Relaxed structures from a DFT study of Cr on Rh's site at the intrinsic stacking fault on (111) in Rh (Fm-3m)

They can include metastable forms and reference structures, such as a clean host or a free molecule. Learned potentials proposed many of the starting structures, and made any amorphous part.

A guest at one site (CrRh131, net moment 0.6 μB), relaxed in r2SCAN:
132
Lattice="8.0634 -4.6554 0 0 9.3109 0 0 0 24.1441" pbc="T T T"
Rh 4.03 -2.327 0.001
Rh 6.721 -2.327 0.001
Rh 0.001 0.001 0.002
Rh 2.688 0.011 0.014
Rh 5.374 0.001 0.002
Rh 1.354 2.322 0.014
Rh 4.022 2.322 0.014
Rh 6.718 2.329 0.001
Rh 0 4.653 0.001
Rh 2.688 4.654 0.002
Rh 5.376 4.653 0.001
Rh 1.346 6.984 0.001
Rh 5.376 -3.104 2.192
Rh 1.355 -0.757 2.192
Rh 4.021 -0.757 2.192
Rh 6.72 -0.776 2.192
Rh 0.022 1.552 2.192
Cr 2.688 1.552 2.192
Rh 5.354 1.552 2.192
Rh 1.355 3.86 2.192
Rh 4.021 3.86 2.192
Rh 6.719 3.879 2.192
Rh 0 6.207 2.192
Rh 2.688 6.207 2.192
Rh 6.721 -3.881 4.384
Rh 2.688 -1.55 4.383
Rh 5.376 -1.55 4.384
Rh 1.354 0.782 4.371
Rh 4.022 0.782 4.371
Rh 6.718 0.775 4.384
Rh 0.001 3.103 4.383
Rh 2.688 3.092 4.371
Rh 5.374 3.103 4.383
Rh 1.346 5.431 4.384
Rh 4.03 5.431 4.384
Rh 0 7.761 4.384
Rh 4.032 -2.324 6.581
Rh 6.722 -2.33 6.581
Rh 2.688 0.002 6.579
Rh 5.381 -0.003 6.593
Rh 1.345 2.327 6.579
Rh 4.03 2.327 6.579
Rh 6.717 2.325 6.581
Rh 0.003 4.654 6.581
Rh 2.688 4.662 6.593
Rh 5.372 4.654 6.581
Rh 8.058 4.652 6.593
Rh 1.343 6.987 6.581
Rh 5.376 -3.104 8.775
Rh 1.345 -0.776 8.776
Rh 4.031 -0.776 8.776
Rh 6.72 -0.776 8.774
Rh 0 1.552 8.776
Rh 2.688 1.552 8.77
Rh 5.375 1.552 8.776
Rh 1.344 3.879 8.776
Rh 4.032 3.879 8.776
Rh 6.719 3.879 8.774
Rh 0 6.207 8.775
Rh 2.688 6.208 8.774
Rh 6.72 -3.879 10.966
Rh 2.688 -1.553 10.963
Rh 5.375 -1.552 10.966
Rh 1.345 0.776 10.964
Rh 4.031 0.776 10.964
Rh 6.719 0.776 10.966
Rh -0.001 3.104 10.963
Rh 2.688 3.103 10.964
Rh 5.376 3.104 10.963
Rh 1.344 5.431 10.966
Rh 4.032 5.431 10.966
Rh 0 7.759 10.966
Rh 5.376 -3.104 13.175
Rh 1.344 -0.776 13.175
Rh 4.032 -0.776 13.175
Rh 6.719 -0.776 13.176
Rh 0 1.552 13.175
Rh 2.688 1.552 13.173
Rh 5.376 1.552 13.175
Rh 1.344 3.879 13.175
Rh 4.032 3.879 13.175
Rh 6.72 3.88 13.176
Rh 0 6.207 13.175
Rh 2.688 6.207 13.176
Rh 6.719 -3.88 15.366
Rh 2.688 -1.552 15.365
Rh 5.376 -1.552 15.366
Rh 1.344 0.776 15.365
Rh 4.032 0.776 15.365
Rh 6.72 0.776 15.366
Rh 0 3.104 15.365
Rh 2.688 3.103 15.365
Rh 5.376 3.104 15.365
Rh 1.344 5.431 15.366
Rh 4.032 5.431 15.366
Rh 0 7.759 15.366
Rh 4.032 -2.328 17.557
Rh 6.72 -2.328 17.557
Rh -0.001 0 17.559
Rh 2.688 0 17.558
Rh 5.376 0 17.559
Rh 1.344 2.328 17.558
Rh 4.031 2.328 17.558
Rh 6.719 2.328 17.557
Rh 0 4.655 17.557
Rh 2.688 4.656 17.559
Rh 5.376 4.655 17.557
Rh 1.344 6.983 17.557
Rh 5.376 -3.104 19.755
Rh 1.344 -0.776 19.754
Rh 4.032 -0.776 19.754
Rh 6.719 -0.776 19.755
Rh 0 1.552 19.754
Rh 2.688 1.552 19.759
Rh 5.375 1.552 19.754
Rh 1.344 3.879 19.754
Rh 4.032 3.879 19.754
Rh 6.72 3.88 19.755
Rh 0 6.207 19.755
Rh 2.688 6.207 19.755
Rh 8.058 -1.549 21.94
Rh 5.381 3.107 21.94
Rh 2.688 7.753 21.94
Rh 6.722 -3.877 21.951
Rh 5.373 -1.551 21.951
Rh 1.346 0.777 21.953
Rh 4.03 0.777 21.953
Rh 6.717 0.778 21.951
Rh 2.688 3.101 21.953
Rh 1.343 5.428 21.951
Rh 4.032 5.428 21.951
Rh 0.003 7.76 21.951

A guest at one site (CrRh131, net moment 0.6 μB), relaxed in r2SCAN:
132
Lattice="8.0634 -4.6554 0 0 9.3109 0 0 0 24.1441" pbc="T T T"
Rh 4.032 -2.327 -0.002
Rh 6.72 -2.328 -0.002
Rh 0 0 -0.001
Rh 2.688 0 -0.001
Rh 5.376 0 -0.002
Rh 1.344 2.327 -0.001
Rh 4.032 2.328 -0.002
Rh 6.719 2.328 -0.002
Rh 0 4.655 -0.002
Rh 2.688 4.655 -0.002
Rh 5.376 4.655 -0.002
Rh 1.344 6.983 -0.002
Rh 5.375 -3.104 2.192
Rh 1.344 -0.776 2.194
Rh 4.034 -0.777 2.195
Rh 6.719 -0.776 2.192
Rh 0 1.552 2.194
Rh 2.688 1.552 2.194
Rh 5.376 1.552 2.192
Rh 1.344 3.882 2.195
Rh 4.032 3.88 2.192
Rh 6.718 3.878 2.195
Rh 0 6.207 2.192
Rh 2.688 6.207 2.192
Rh 6.72 -3.88 4.387
Rh 2.688 -1.551 4.387
Rh 5.376 -1.552 4.389
Rh 1.344 0.776 4.393
Rh 4.031 0.776 4.387
Rh 6.72 0.776 4.388
Rh 0.001 3.103 4.387
Rh 2.687 3.103 4.387
Rh 5.375 3.104 4.389
Rh 1.344 5.432 4.389
Rh 4.032 5.431 4.388
Rh 0 7.76 4.387
Rh 4.03 -2.327 6.587
Rh 6.714 -2.324 6.575
Rh 0.001 0.001 6.591
Rh 2.687 0.001 6.591
Rh 5.374 0.001 6.587
Rh 1.344 2.326 6.591
Rh 4.038 2.331 6.575
Rh 6.721 2.328 6.587
Rh -0.001 4.654 6.587
Rh 2.688 4.654 6.587
Rh 5.377 4.657 6.587
Rh 1.344 6.976 6.575
Rh 5.379 -3.103 8.781
Rh 1.344 -0.763 8.797
Rh 4.031 -0.775 8.779
Rh 6.721 -0.779 8.781
Rh 0.011 1.545 8.797
Rh 2.676 1.545 8.797
Rh 5.372 1.552 8.781
Rh 1.344 3.879 8.779
Rh 4.03 3.876 8.781
Rh 6.72 3.88 8.779
Rh 0.002 6.21 8.781
Rh 2.686 6.21 8.781
Rh 6.74 -3.883 10.966
Rh 5.376 -1.552 10.967
Rh 2.681 -1.532 10.966
Cr 1.344 0.776 10.985
Rh 4.011 0.772 10.966
Rh 6.72 0.776 10.968
Rh 0.013 3.088 10.966
Rh 2.674 3.088 10.966
Rh 5.375 3.103 10.967
Rh 1.344 5.432 10.967
Rh 4.032 5.431 10.968
Rh 0.007 7.779 10.966
Rh 5.379 -3.105 13.172
Rh 1.344 -0.773 13.153
Rh 4.034 -0.777 13.174
Rh 6.723 -0.778 13.172
Rh 0.002 1.55 13.153
Rh 2.685 1.55 13.153
Rh 5.372 1.55 13.172
Rh 1.344 3.882 13.174
Rh 4.029 3.878 13.172
Rh 6.717 3.878 13.174
Rh 0 6.211 13.172
Rh 2.688 6.211 13.172
Rh 5.378 -1.553 15.363
Rh 2.689 -1.55 15.363
Rh 1.344 0.776 15.353
Rh 4.03 0.774 15.363
Rh 6.72 0.776 15.362
Rh 0.002 3.103 15.363
Rh 2.685 3.103 15.363
Rh 5.374 3.102 15.363
Rh 8.063 3.106 15.363
Rh 1.344 5.434 15.363
Rh 4.032 5.431 15.362
Rh 6.721 5.429 15.363
Rh 4.032 -2.328 17.555
Rh 6.72 -2.328 17.555
Rh 0.001 0 17.554
Rh 2.687 0 17.554
Rh 5.376 -0.001 17.555
Rh 1.344 2.327 17.554
Rh 4.031 2.327 17.555
Rh 6.719 2.328 17.555
Rh 0 4.656 17.555
Rh 2.687 4.656 17.555
Rh 5.375 4.655 17.555
Rh 1.344 6.984 17.555
Rh 5.375 -3.103 19.752
Rh 1.344 -0.776 19.753
Rh 4.031 -0.776 19.753
Rh 6.719 -0.776 19.752
Rh 0 1.552 19.753
Rh 2.688 1.552 19.753
Rh 5.376 1.552 19.752
Rh 1.344 3.879 19.753
Rh 4.032 3.88 19.752
Rh 6.72 3.88 19.753
Rh 0 6.207 19.752
Rh 2.688 6.207 19.752
Rh 6.719 -3.879 21.948
Rh 2.688 -1.552 21.948
Rh 5.375 -1.552 21.948
Rh 1.344 0.776 21.947
Rh 4.032 0.776 21.948
Rh 6.72 0.776 21.948
Rh 0 3.104 21.948
Rh 2.688 3.104 21.948
Rh 5.376 3.104 21.948
Rh 1.344 5.431 21.948
Rh 4.032 5.431 21.948
Rh 0 7.759 21.948

A guest at one site (CrRh131, net moment 0.4 μB), relaxed in r2SCAN:
132
Lattice="8.0634 -4.6554 0 0 9.3109 0 0 0 24.1441" pbc="T T T"
Rh 4.032 -2.328 -0.002
Rh 6.72 -2.328 -0.002
Rh 2.688 0.001 0
Rh 5.377 -0.001 0.001
Rh 1.344 2.327 0
Rh 4.031 2.327 0
Rh 6.72 2.328 -0.002
Rh 0 4.655 -0.002
Rh 2.688 4.657 0.001
Rh 5.376 4.655 -0.002
Rh 8.062 4.655 0.001
Rh 1.344 6.983 -0.002
Rh 5.376 -3.104 2.193
Rh 1.344 -0.775 2.192
Rh 4.032 -0.775 2.192
Rh 6.72 -0.776 2.195
Rh 0 1.551 2.192
Rh 2.688 1.552 2.197
Rh 5.375 1.551 2.192
Rh 1.344 3.879 2.192
Rh 4.031 3.879 2.192
Rh 6.719 3.879 2.195
Rh 0 6.207 2.193
Rh 2.688 6.208 2.195
Rh 6.722 -3.877 4.39
Rh 5.372 -1.551 4.39
Rh 8.059 -1.549 4.379
Rh 1.346 0.777 4.392
Rh 4.03 0.777 4.392
Rh 6.717 0.778 4.39
Rh 2.688 3.102 4.392
Rh 5.381 3.106 4.379
Rh 1.343 5.428 4.39
Rh 4.032 5.428 4.39
Rh 0.003 7.76 4.39
Rh 2.688 7.753 4.379
Rh 4.03 -2.327 6.588
Rh 6.721 -2.327 6.588
Rh 0.001 0.001 6.588
Rh 2.688 0.011 6.6
Rh 5.375 0.001 6.588
Rh 1.353 2.322 6.6
Rh 4.022 2.322 6.6
Rh 6.719 2.329 6.588
Rh 0 4.654 6.588
Rh 2.688 4.654 6.588
Rh 5.376 4.654 6.588
Rh 1.345 6.984 6.588
Rh 5.376 -3.104 8.778
Rh 1.356 -0.756 8.776
Rh 4.02 -0.756 8.776
Rh 6.72 -0.776 8.777
Rh 0.023 1.552 8.776
Cr 2.688 1.552 8.796
Rh 5.352 1.552 8.776
Rh 1.355 3.859 8.776
Rh 4.021 3.859 8.776
Rh 6.719 3.879 8.777
Rh 0 6.207 8.778
Rh 2.688 6.208 8.777
Rh 1.349 0.779 10.947
Rh 4.027 0.779 10.947
Rh 2.688 3.098 10.947
Rh 6.722 -3.879 10.963
Rh 2.688 -1.551 10.964
Rh 5.374 -1.55 10.963
Rh 6.717 0.777 10.963
Rh 0.001 3.103 10.964
Rh 5.375 3.103 10.964
Rh 1.344 5.429 10.963
Rh 4.031 5.429 10.963
Rh 0.002 7.761 10.963
Rh 5.376 -3.104 13.174
Rh 1.345 -0.777 13.174
Rh 4.031 -0.777 13.174
Rh 6.719 -0.776 13.174
Rh -0.001 1.553 13.174
Rh 2.688 1.552 13.164
Rh 5.376 1.553 13.174
Rh 1.343 3.88 13.174
Rh 4.033 3.88 13.174
Rh 6.72 3.88 13.174
Rh 0 6.207 13.174
Rh 2.688 6.207 13.174
Rh 6.72 -3.879 15.363
Rh 2.688 -1.552 15.366
Rh 5.375 -1.552 15.363
Rh 1.345 0.776 15.361
Rh 4.031 0.776 15.361
Rh 6.719 0.777 15.363
Rh 0 3.104 15.366
Rh 2.688 3.103 15.361
Rh 5.376 3.104 15.366
Rh 1.344 5.431 15.363
Rh 4.032 5.431 15.363
Rh 0.001 7.759 15.363
Rh 4.032 -2.327 17.556
Rh 6.72 -2.328 17.556
Rh 0 0 17.555
Rh 2.688 0 17.556
Rh 5.375 0 17.555
Rh 1.344 2.327 17.556
Rh 4.031 2.327 17.556
Rh 6.719 2.327 17.556
Rh 0 4.655 17.556
Rh 2.688 4.655 17.555
Rh 5.375 4.655 17.556
Rh 1.344 6.984 17.556
Rh 5.376 -3.104 19.753
Rh 1.344 -0.776 19.754
Rh 4.032 -0.776 19.754
Rh 6.719 -0.776 19.754
Rh 0 1.552 19.754
Rh 2.688 1.552 19.753
Rh 5.376 1.552 19.754
Rh 1.344 3.88 19.754
Rh 4.032 3.88 19.754
Rh 6.72 3.88 19.754
Rh 0 6.207 19.753
Rh 2.688 6.207 19.754
Rh 6.72 -3.88 21.949
Rh 2.688 -1.551 21.949
Rh 5.376 -1.552 21.949
Rh 1.344 0.776 21.948
Rh 4.031 0.776 21.948
Rh 6.719 0.776 21.949
Rh 0 3.103 21.949
Rh 2.688 3.103 21.948
Rh 5.375 3.103 21.949
Rh 1.344 5.431 21.949
Rh 4.032 5.431 21.949
Rh 0 7.759 21.949

A guest at one site (CrRh131, net moment 0.1 μB), relaxed in r2SCAN:
132
Lattice="8.0634 -4.6554 0 0 9.3109 0 0 0 24.1441" pbc="T T T"
Rh 4.032 -2.328 0
Rh 6.72 -2.328 -0.002
Rh 0 0 0.004
Rh 2.687 0 -0.002
Rh 5.376 0 -0.001
Rh 1.344 2.328 -0.002
Rh 4.032 2.328 0
Rh 6.719 2.328 -0.002
Rh 0 4.656 0
Rh 2.688 4.655 -0.001
Rh 5.376 4.655 -0.002
Rh 1.344 6.984 -0.002
Rh 5.37 -3.101 2.184
Rh 1.342 -0.775 2.196
Rh 4.029 -0.774 2.195
Rh 6.719 -0.779 2.195
Rh 0 1.55 2.196
Rh 2.693 1.555 2.184
Rh 5.379 1.553 2.195
Rh 1.345 3.876 2.195
Rh 4.034 3.882 2.195
Rh 6.721 3.881 2.196
Rh 0 6.201 2.184
Rh 2.685 6.208 2.195
Rh 6.729 -3.885 4.402
Rh 2.686 -1.551 4.39
Rh 5.376 -1.554 4.389
Rh 1.334 0.77 4.402
Rh 4.03 0.777 4.389
Rh 6.721 0.777 4.389
Rh 0 3.102 4.39
Rh 2.688 3.102 4.389
Rh 5.377 3.104 4.39
Rh 1.342 5.432 4.389
Rh 4.033 5.432 4.389
Rh 0 7.77 4.402
Rh 4.031 -2.327 6.584
Rh 6.73 -2.347 6.584
Cr 0 0 6.584
Rh 2.666 0 6.584
Rh 5.376 0 6.584
Rh 1.333 2.309 6.584
Rh 4.032 2.328 6.584
Rh 6.731 2.346 6.584
Rh 0 4.655 6.584
Rh 2.688 4.655 6.584
Rh 5.397 4.656 6.584
Rh 1.333 7.002 6.584
Rh 5.376 -3.104 8.772
Rh 1.331 -0.769 8.759
Rh 4.029 -0.777 8.773
Rh 6.721 -0.778 8.773
Rh 0 1.537 8.759
Rh 2.687 1.552 8.772
Rh 5.376 1.554 8.773
Rh 1.342 3.878 8.773
Rh 4.034 3.879 8.773
Rh 6.732 3.887 8.759
Rh 0 6.208 8.772
Rh 2.687 6.21 8.773
Rh 6.721 -3.88 10.961
Rh 2.692 -1.554 10.975
Rh 5.377 -1.552 10.963
Rh 1.343 0.775 10.961
Rh 4.031 0.775 10.963
Rh 6.719 0.777 10.963
Rh 0 3.109 10.975
Rh 2.686 3.103 10.963
Rh 5.371 3.101 10.975
Rh 1.344 5.433 10.963
Rh 4.033 5.43 10.963
Rh 0 7.76 10.961
Rh 5.374 -3.103 13.175
Rh 1.344 -0.776 13.172
Rh 4.031 -0.776 13.176
Rh 6.72 -0.776 13.176
Rh 0 1.552 13.172
Rh 2.689 1.553 13.175
Rh 5.376 1.552 13.176
Rh 1.344 3.879 13.176
Rh 4.032 3.88 13.176
Rh 6.719 3.879 13.172
Rh 0 6.206 13.175
Rh 2.688 6.207 13.176
Rh 6.72 -3.88 15.363
Rh 2.688 -1.552 15.365
Rh 5.376 -1.552 15.365
Rh 1.343 0.776 15.363
Rh 4.032 0.776 15.365
Rh 6.719 0.776 15.365
Rh 0 3.104 15.365
Rh 2.687 3.104 15.365
Rh 5.375 3.104 15.365
Rh 1.344 5.432 15.365
Rh 4.032 5.431 15.365
Rh 0 7.76 15.363
Rh 4.032 -2.328 17.558
Rh 6.72 -2.328 17.557
Rh 0 0 17.556
Rh 2.687 0 17.557
Rh 5.376 0 17.556
Rh 1.344 2.327 17.557
Rh 4.032 2.328 17.558
Rh 6.72 2.328 17.557
Rh 0 4.656 17.558
Rh 2.688 4.655 17.556
Rh 5.376 4.656 17.557
Rh 1.343 6.983 17.557
Rh 5.376 -3.104 19.754
Rh 1.344 -0.776 19.754
Rh 4.032 -0.776 19.755
Rh 6.72 -0.776 19.755
Rh 0 1.552 19.754
Rh 2.688 1.552 19.754
Rh 5.376 1.552 19.755
Rh 1.344 3.88 19.755
Rh 4.032 3.879 19.755
Rh 6.72 3.88 19.754
Rh 0 6.207 19.754
Rh 2.688 6.207 19.755
Rh 6.72 -3.88 21.949
Rh 5.376 -1.552 21.949
Rh 1.343 0.776 21.949
Rh 4.032 0.776 21.949
Rh 6.72 0.776 21.949
Rh 2.688 3.104 21.949
Rh 1.344 5.431 21.949
Rh 4.032 5.431 21.949
Rh 0 7.76 21.949
Rh 2.689 -1.552 21.951
Rh 0 3.105 21.951
Rh 5.375 3.103 21.951

A guest at one site (CrRh131, net moment 0.4 μB), relaxed in r2SCAN:
132
Lattice="8.0634 -4.6554 0 0 9.3109 0 0 0 24.1441" pbc="T T T"
Rh 4.032 -2.328 -0.002
Rh 6.731 -2.347 -0.002
Cr 0 0 -0.002
Rh 2.666 0 -0.002
Rh 5.376 0 -0.002
Rh 1.333 2.309 -0.002
Rh 4.032 2.328 -0.002
Rh 6.731 2.347 -0.002
Rh 0 4.655 -0.002
Rh 2.688 4.655 -0.002
Rh 5.398 4.655 -0.002
Rh 1.333 7.002 -0.002
Rh 5.377 -3.104 2.188
Rh 1.334 -0.77 2.177
Rh 4.03 -0.777 2.189
Rh 6.722 -0.777 2.189
Rh 0 1.54 2.177
Rh 2.687 1.551 2.188
Rh 5.375 1.554 2.189
Rh 1.342 3.879 2.189
Rh 4.034 3.878 2.189
Rh 6.73 3.885 2.177
Rh 0 6.209 2.188
Rh 2.688 6.21 2.189
Rh 6.721 -3.88 4.382
Rh 2.694 -1.555 4.395
Rh 5.379 -1.553 4.384
Rh 1.342 0.775 4.382
Rh 4.029 0.774 4.384
Rh 6.719 0.779 4.384
Rh 0 3.111 4.395
Rh 2.684 3.103 4.384
Rh 5.369 3.1 4.395
Rh 1.345 5.435 4.384
Rh 4.034 5.429 4.384
Rh 0 7.761 4.382
Rh 4.031 -2.328 6.583
Rh 6.72 -2.328 6.585
Rh 0 0 6.579
Rh 2.687 0 6.585
Rh 5.376 0 6.583
Rh 1.344 2.327 6.585
Rh 4.032 2.328 6.583
Rh 6.72 2.328 6.585
Rh 0 4.655 6.583
Rh 2.688 4.655 6.583
Rh 5.376 4.656 6.585
Rh 1.344 6.984 6.585
Rh 5.374 -3.103 8.773
Rh 1.343 -0.776 8.775
Rh 4.032 -0.776 8.776
Rh 6.719 -0.776 8.776
Rh 0 1.551 8.775
Rh 2.689 1.553 8.773
Rh 5.376 1.552 8.776
Rh 1.344 3.88 8.776
Rh 4.032 3.88 8.776
Rh 6.72 3.88 8.775
Rh 0 6.206 8.773
Rh 2.688 6.207 8.776
Rh 6.72 -3.88 10.965
Rh 2.687 -1.551 10.965
Rh 5.376 -1.552 10.965
Rh 1.344 0.776 10.965
Rh 4.032 0.776 10.965
Rh 6.72 0.776 10.965
Rh 0 3.103 10.965
Rh 2.688 3.103 10.965
Rh 5.376 3.104 10.965
Rh 1.344 5.431 10.965
Rh 4.032 5.432 10.965
Rh 0 7.759 10.965
Rh 5.376 -3.104 13.175
Rh 1.344 -0.776 13.176
Rh 4.032 -0.776 13.176
Rh 6.72 -0.776 13.176
Rh 0 1.551 13.176
Rh 2.687 1.551 13.175
Rh 5.376 1.552 13.176
Rh 1.344 3.879 13.176
Rh 4.032 3.879 13.176
Rh 6.72 3.88 13.176
Rh 0 6.208 13.175
Rh 2.688 6.207 13.176
Rh 6.72 -3.88 15.366
Rh 2.689 -1.553 15.368
Rh 5.376 -1.552 15.365
Rh 1.343 0.776 15.366
Rh 4.032 0.776 15.365
Rh 6.719 0.776 15.365
Rh 0 3.105 15.368
Rh 2.688 3.104 15.365
Rh 5.374 3.103 15.368
Rh 1.344 5.431 15.365
Rh 4.032 5.431 15.365
Rh 0 7.76 15.366
Rh 4.032 -2.328 17.558
Rh 6.72 -2.328 17.556
Rh 0 0 17.562
Rh 2.687 0 17.556
Rh 5.376 0 17.558
Rh 1.344 2.327 17.556
Rh 4.031 2.328 17.558
Rh 6.72 2.328 17.556
Rh 0 4.656 17.558
Rh 2.688 4.655 17.558
Rh 5.376 4.655 17.556
Rh 1.344 6.984 17.556
Rh 5.369 -3.1 19.745
Rh 2.694 1.555 19.745
Rh 0 6.2 19.745
Rh 1.342 -0.775 19.759
Rh 4.029 -0.774 19.757
Rh 6.719 -0.779 19.757
Rh 0 1.55 19.759
Rh 5.379 1.553 19.757
Rh 1.345 3.876 19.757
Rh 4.034 3.882 19.757
Rh 6.721 3.88 19.759
Rh 2.684 6.208 19.757
Rh 6.73 -3.885 21.964
Rh 2.687 -1.551 21.952
Rh 5.375 -1.554 21.951
Rh 1.334 0.77 21.964
Rh 4.03 0.777 21.951
Rh 6.722 0.777 21.951
Rh 0 3.102 21.952
Rh 2.688 3.101 21.951
Rh 5.377 3.104 21.952
Rh 1.342 5.432 21.951
Rh 4.034 5.433 21.951
Rh 0 7.771 21.964
